Relaxed point defects in TaW3C4 (P-6m2)

Each is one defect in a periodic cell, named by the atoms that it adds and removes. Nearby atoms may have rearranged, and its site needn't be the most stable one. Unless it was free, the lattice is the bulk crystal's, which may come from another functional.

Cu in place of one Ta atom (C36CuTa8W27), relaxed in r2SCAN:
72
Lattice="8.8253 5.0953 0 -8.8253 5.0953 0 2.9418 5.0953 8.537" pbc="T T T"
Cu 0.004 0.002 0.001
W -4.417 2.554 0.001
W -1.438 2.559 0.002
W 1.445 2.559 0.001
W 4.424 2.554 0.001
W -5.886 5.067 0.002
W 0.003 5.088 0.001
Ta 2.945 5.097 0.005
W 5.893 5.067 0.001
W -1.49 7.666 0.002
W 1.497 7.665 0.001
C 0.006 1.82 1.435
C -4.445 4.237 1.419
C -1.44 4.222 1.419
C 1.45 4.222 1.425
C 4.451 4.24 1.425
C -5.876 6.796 1.415
C -2.93 6.832 1.419
C 0.002 6.792 1.415
C 2.935 6.829 1.425
C 5.885 6.799 1.415
C -1.572 9.286 1.435
C 1.576 9.281 1.434
W 1.481 2.545 2.843
Ta -2.938 5.097 2.841
W 0.009 5.088 2.844
W 5.887 5.105 2.843
W -1.463 7.646 2.846
W 1.467 7.641 2.843
W 4.405 7.645 2.844
W 7.357 7.641 2.846
W -4.404 7.654 2.844
Ta 0.003 10.192 2.783
W 2.942 10.196 2.846
Ta 2.945 5.097 2.862
C -1.432 4.228 4.27
C 1.453 4.236 4.29
C -5.877 6.794 4.27
C -2.938 6.836 4.27
C 0 6.794 4.27
C 2.945 6.82 4.289
C 5.887 6.8 4.27
C 8.829 6.82 4.25
C -4.388 9.331 4.289
C -1.489 9.331 4.25
C 1.495 9.331 4.25
C 4.381 9.323 4.27
W 0.006 5.1 5.694
W -4.413 7.646 5.694
W 1.468 7.641 5.697
W 4.417 7.641 5.694
W 7.369 7.645 5.695
W -1.473 7.654 5.695
W -2.939 10.2 5.697
Ta 0.003 10.192 5.677
W 2.94 10.183 5.695
Ta 5.887 10.193 5.698
W 1.481 12.737 5.697
Ta 2.945 5.097 5.757
C 0 6.796 7.125
C 5.889 6.798 7.125
C 2.942 6.915 7.105
C -4.304 9.286 7.105
C -1.502 9.335 7.114
C 1.499 9.317 7.114
C 4.389 9.318 7.121
C 7.394 9.332 7.12
C 10.198 9.281 7.105
C 0.014 11.925 7.114
C 2.946 11.888 7.125
C 5.879 11.927 7.12
Ta 0.003 10.193 8.534

Cu in place of one W atom (C36CuTa9W26), relaxed in r2SCAN:
72
Lattice="8.8253 5.0953 0 -8.8253 5.0953 0 2.9418 5.0953 8.537" pbc="T T T"
Ta -0.016 0.022 0.002
W -1.474 2.53 0.001
W -4.414 2.551 0.004
Cu 1.42 2.581 0.001
W -5.85 5.094 0.001
Ta -2.94 5.098 0.001
W 0.017 5.113 0.002
Ta 2.918 5.104 0
W 5.887 5.091 0.001
W -4.391 7.62 0.001
W 1.48 7.649 0.001
C -4.444 4.229 1.426
C -1.44 4.232 1.412
C 4.449 4.225 1.411
C -2.939 6.833 1.421
C -0.001 6.797 1.422
C 2.946 6.821 1.425
C 5.883 6.8 1.428
C -1.491 9.33 1.421
C 1.509 9.328 1.411
C -0.085 1.7 1.454
C 1.434 4.321 1.45
C -5.777 6.733 1.458
W 1.471 2.551 2.809
Ta -2.942 5.096 2.847
W -0.005 5.086 2.844
Ta 2.957 5.089 2.842
W 5.888 5.091 2.845
W 1.484 7.645 2.845
W -4.404 7.657 2.844
W -1.472 7.651 2.843
W 7.365 7.661 2.841
Ta 0.017 10.187 2.848
W 2.935 10.179 2.842
W 4.41 7.645 2.857
C -1.435 4.235 4.273
C 1.446 4.219 4.251
C -5.887 6.8 4.253
C -2.941 6.829 4.269
C 0.006 6.794 4.27
C 2.956 6.834 4.288
C 5.88 6.8 4.287
C 8.842 6.837 4.252
C -4.378 9.325 4.27
C -1.497 9.329 4.27
C 1.502 9.322 4.266
C 4.387 9.311 4.287
W 0.008 5.089 5.694
Ta 2.958 5.091 5.697
W -4.404 7.647 5.695
W -1.475 7.646 5.697
W 4.413 7.647 5.731
W 1.48 7.657 5.696
W 7.365 7.66 5.697
W -2.946 10.182 5.695
Ta 0.002 10.196 5.692
W 2.935 10.179 5.698
Ta 5.898 10.184 5.692
W 1.471 12.746 5.682
C 5.993 6.737 7.082
C 0 6.799 7.118
C 2.862 6.794 7.089
C -4.373 9.327 7.129
C -1.5 9.325 7.119
C 1.502 9.328 7.127
C 7.389 9.321 7.129
C 10.278 9.329 7.115
C 4.373 9.42 7.085
C 0.003 11.931 7.114
C 2.94 11.892 7.111
C 5.887 11.918 7.119
W 1.47 12.744 8.536

Cu in place of one C atom (C35CuTa9W27), relaxed in r2SCAN:
72
Lattice="8.8253 5.0953 0 -8.8253 5.0953 0 2.9418 5.0953 8.537" pbc="T T T"
W -1.486 2.565 0.001
Ta -8.807 5.106 0.008
Ta -2.954 5.106 0.008
W -0.021 5.104 0.001
Ta 2.945 5.08 0.008
W 5.91 5.106 0.001
W 1.481 7.62 0.001
W 4.412 7.621 0.001
W -1.449 7.663 0.001
C -0.008 1.768 1.424
C -4.462 4.204 1.424
C -1.458 4.243 1.424
C 1.41 4.224 1.425
C 4.481 4.224 1.424
Cu -5.88 6.796 1.424
C 0.004 6.796 1.425
C 2.945 6.806 1.424
C 5.887 6.796 1.423
C -2.927 6.864 1.425
C -1.477 9.338 1.424
C 1.527 9.3 1.425
Ta -2.954 5.106 2.841
W -0.02 5.106 2.847
Ta 2.945 5.08 2.841
W 5.912 5.104 2.847
W 1.479 7.621 2.847
W 4.41 7.62 2.847
W -1.449 7.661 2.847
W 7.34 7.663 2.847
Ta 0.019 10.201 2.841
W 1.364 2.613 2.923
W -4.299 7.709 2.923
W 2.945 10.065 2.923
C -5.88 6.796 4.237
C -1.452 4.24 4.27
C 1.427 4.247 4.284
C -2.915 6.837 4.284
C 0.003 6.796 4.275
C 2.944 6.813 4.27
C 5.887 6.796 4.275
C 8.806 6.842 4.284
C -4.357 9.34 4.284
C -1.482 9.334 4.27
C 1.498 9.303 4.284
C 4.387 9.3 4.284
W 0.003 5.105 5.693
Ta 2.947 5.096 5.693
W -4.406 7.637 5.698
W -1.461 7.641 5.693
W 1.468 7.641 5.693
W 4.413 7.637 5.687
W 7.353 7.651 5.687
W -2.93 10.194 5.687
Ta 0.003 10.195 5.693
W 2.937 10.193 5.698
Ta 5.885 10.191 5.693
W 1.479 12.747 5.698
C 0.004 6.796 7.11
C 2.922 6.837 7.101
C 5.887 6.796 7.149
C -4.38 9.3 7.101
C -1.491 9.303 7.101
C 1.489 9.334 7.116
C 4.364 9.34 7.101
C 7.405 9.343 7.101
C 10.284 9.335 7.116
C 0.027 11.938 7.101
C 2.945 11.891 7.11
C 5.888 11.909 7.116
W 4.306 7.708 8.462
W 7.468 7.708 8.462
W -2.939 10.065 8.462
